Orthorhombic La4Pt2SiGe5 from first principles

La4Pt2SiGe5 was derived from La2PtGe3 (Pmm2; itself a constructed crystal) by replacing 16.7% of the Ge by Si in an ordered pattern.

Method
We optimised the atoms and lattice with plane-wave r2SCAN, keeping the symmetry. For comparison we relaxed it with the hybrid HSE06 and PBEsol.

Computing times, on virtual CPUs of a shared Intel Xeon server
Method | k-points | One run
r2SCAN | 5×5×5 | 3.7 min on 2 CPUs
PBEsol | 5×5×5 | 3.6 min on 1 CPU
HSE06 | 5×5×5 | 3.2 min on 12 CPUs
One run is the wall time to compute the 12-atom cell from scratch, at fixed geometry with those k-points, plus any analysis of its bands, orbitals and charges, which differs between methods.

HSE06 tends to make a metal's bands too wide and its moments too large, so a GGA is often nearer to measurement. The density of states is a broadened average over interpolated bands, and can be 20% or more from the value at the Fermi level itself.

Structure
The crystal is orthorhombic (Fmm2). Its primitive cell in extended XYZ format, in Å:
12
Lattice="-4.317 4.3853 0 -4.317 -4.3853 0 4.317 0 7.314" pbc="T T T"
Si 2.159 0 4.815
Ge -2.159 0 4.833
Ge -2.159 -2.207 1.239
Ge -2.159 2.207 1.239
Ge -2.159 -2.244 6.046
Ge -2.159 2.244 6.046
La -4.319 0 7.303
La 0.002 0 7.303
La -4.317 -2.193 3.625
La -4.317 2.193 3.625
Pt -6.476 0 2.466
Pt -2.159 0 2.373

Properties
Property | Method and value
Formation energy (eV/atom) | r2SCAN gives −1.033, HSE06 gives −1.060, PBEsol gives −0.965
Volume per atom (Å³) | r2SCAN gives 23.08, HSE06 gives 22.90, PBEsol gives 22.29
Bulk modulus (GPa) | PBEsol gives 92
Density of states within 0.4 eV of E_F (states/eV per atom) | r2SCAN gives 0.43, HSE06 gives 0.35, PBEsol gives 0.47
Shear modulus (GPa) | PBEsol gives 52
Debye temperature from elasticity (K) | PBEsol gives 294

It has no band gap in r2SCAN. It has none in HSE06 either.

Stability
At 0 K, r2SCAN finds no imaginary vibration at the zone centre, though the machine-learned potential PET-OMat-S finds it unstable, with imaginary vibration at the zone centre (down to 36i cm⁻¹).